Relaxed crystal structures

ZnMoN2 (P63/mmc), relaxed in r2SCANh:
{"group": "P6_3/mmc", "cell": {"a": 2.894, "c": 10.793}, "sites": [["Zn", "2a", 0, 0, 0], ["Mo", "2b", 0, 0, 0.25], ["N", "4f", "1/3", "2/3", 0.1308]]}

ZnMo3Se4 (P1), relaxed in r2SCANh:
{"group": "P1", "cell": {"a": 6.866, "b": 6.918, "c": 6.872, "alpha": 95.45, "beta": 96.32, "gamma": 95.7}, "sites": [["Zn", "1a", 0.06, 0.11, 0.85], ["Zn", "1a", 0.971, 0.6235, 0.0378], ["Mo", "1a", 0.4061, 0.548, 0.2388], ["Mo", "1a", 0.5328, 0.2479, 0.4038], ["Mo", "1a", 0.2369, 0.4195, 0.5323], ["Mo", "1a", 0.5815, 0.461, 0.7506], ["Mo", "1a", 0.4553, 0.7631, 0.583], ["Mo", "1a", 0.75, 0.5977, 0.4564], ["Se", "1a", 0.7058, 0.3772, 0.1161], ["Se", "1a", 0.3783, 0.1271, 0.7131], ["Se", "1a", 0.1153, 0.7288, 0.3799], ["Se", "1a", 0.2829, 0.6307, 0.8676], ["Se", "1a", 0.6156, 0.8785, 0.283], ["Se", "1a", 0.867, 0.2907, 0.6165], ["Se", "1a", 0.1934, 0.2096, 0.1967], ["Se", "1a", 0.803, 0.8142, 0.7929]]}

ZnMo3Te4 (P1), relaxed in r2SCANh:
{"group": "P1", "cell": {"a": 7.312, "b": 7.378, "c": 7.315, "alpha": 95.41, "beta": 96.22, "gamma": 95.82}, "sites": [["Zn", "1a", 0.06, 0.11, 0.85], ["Zn", "1a", 0.9644, 0.6182, 0.0496], ["Mo", "1a", 0.4005, 0.5397, 0.261], ["Mo", "1a", 0.5251, 0.2552, 0.4129], ["Mo", "1a", 0.2449, 0.4143, 0.5402], ["Mo", "1a", 0.5739, 0.455, 0.7434], ["Mo", "1a", 0.45, 0.7422, 0.5898], ["Mo", "1a", 0.7295, 0.5896, 0.4652], ["Te", "1a", 0.6953, 0.371, 0.1156], ["Te", "1a", 0.3816, 0.1118, 0.7198], ["Te", "1a", 0.1025, 0.7224, 0.3958], ["Te", "1a", 0.2812, 0.6194, 0.8833], ["Te", "1a", 0.6042, 0.8778, 0.291], ["Te", "1a", 0.8675, 0.2876, 0.6137], ["Te", "1a", 0.1831, 0.198, 0.2064], ["Te", "1a", 0.797, 0.8111, 0.8033]]}

Zn4TiMo6N12 (P312), relaxed in r2SCANh:
{"group": "P312", "cell": {"a": 4.986, "c": 10.687}, "sites": [["Ti", "1a", 0, 0, 0], ["Zn", "1c", "1/3", "2/3", 0], ["Zn", "1b", 0, 0, 0.5], ["Zn", "1d", "1/3", "2/3", 0.5], ["Zn", "1f", "2/3", "1/3", 0.5], ["Mo", "2g", 0, 0, 0.2507], ["Mo", "2h", "1/3", "2/3", 0.2475], ["Mo", "2i", "2/3", "1/3", 0.2411], ["N", "6l", 0.3187, 0.9968, 0.1272], ["N", "6l", 0.3374, 0.0021, 0.3675]]}

ZnMo3Te2Se2 (P1), relaxed in r2SCANh:
{"group": "P1", "cell": {"a": 7.002, "b": 7.311, "c": 7.011, "alpha": 93.08, "beta": 96.05, "gamma": 96.7}, "sites": [["Zn", "1a", 0.06, 0.11, 0.85], ["Zn", "1a", 1.0015, 0.5824, 0.066], ["Mo", "1a", 0.4168, 0.5262, 0.2587], ["Mo", "1a", 0.546, 0.2404, 0.4234], ["Mo", "1a", 0.2514, 0.3968, 0.5551], ["Mo", "1a", 0.593, 0.4366, 0.762], ["Mo", "1a", 0.4662, 0.7233, 0.5955], ["Mo", "1a", 0.7586, 0.5741, 0.4669], ["Se", "1a", 0.7089, 0.3722, 0.1356], ["Te", "1a", 0.4004, 0.0864, 0.7428], ["Se", "1a", 0.1312, 0.6886, 0.3992], ["Se", "1a", 0.3021, 0.589, 0.8797], ["Te", "1a", 0.6312, 0.87, 0.2842], ["Se", "1a", 0.8742, 0.2851, 0.6296], ["Te", "1a", 0.184, 0.1804, 0.2194], ["Te", "1a", 0.8314, 0.7874, 0.8081]]}

Zn4ZrMo6N12 (P312), relaxed in r2SCANh:
{"group": "P312", "cell": {"a": 5.004, "c": 10.9}, "sites": [["Zr", "1a", 0, 0, 0], ["Zn", "1c", "1/3", "2/3", 0], ["Zn", "1b", 0, 0, 0.5], ["Zn", "1d", "1/3", "2/3", 0.5], ["Zn", "1f", "2/3", "1/3", 0.5], ["Mo", "2g", 0, 0, 0.2559], ["Mo", "2h", "1/3", "2/3", 0.253], ["Mo", "2i", "2/3", "1/3", 0.2468], ["N", "6l", 0.3239, 0.9927, 0.1349], ["N", "6l", 0.3375, 0.0021, 0.3703]]}

ZnMo3Te2Se2 (P-1), relaxed in r2SCANh:
{"group": "P-1", "cell": {"a": 7.062, "b": 7.229, "c": 7.076, "alpha": 96.54, "beta": 92.96, "gamma": 97.4}, "sites": [["Zn", "2i", 0.2943, 0.8801, 0.1462], ["Mo", "2i", 0.4187, 0.5349, 0.2484], ["Mo", "2i", 0.5388, 0.2582, 0.409], ["Mo", "2i", 0.2467, 0.4127, 0.5443], ["Se", "2i", 0.7136, 0.3899, 0.1207], ["Te", "2i", 0.3473, 0.11, 0.7137], ["Se", "2i", 0.1347, 0.6983, 0.3938], ["Te", "2i", 0.1712, 0.2038, 0.193]]}

ZnMo3Te4 (P-1), relaxed in r2SCANh:
{"group": "P-1", "cell": {"a": 7.414, "b": 7.317, "c": 7.423, "alpha": 96.47, "beta": 92.31, "gamma": 95.69}, "sites": [["Zn", "2i", 0.311, 0.8923, 0.1591], ["Mo", "2i", 0.4224, 0.54, 0.26], ["Mo", "2i", 0.54, 0.2601, 0.4103], ["Mo", "2i", 0.261, 0.4139, 0.5413], ["Te", "2i", 0.7227, 0.387, 0.113], ["Te", "2i", 0.3562, 0.1134, 0.7059], ["Te", "2i", 0.1232, 0.7145, 0.402], ["Te", "2i", 0.1963, 0.2161, 0.2007]]}
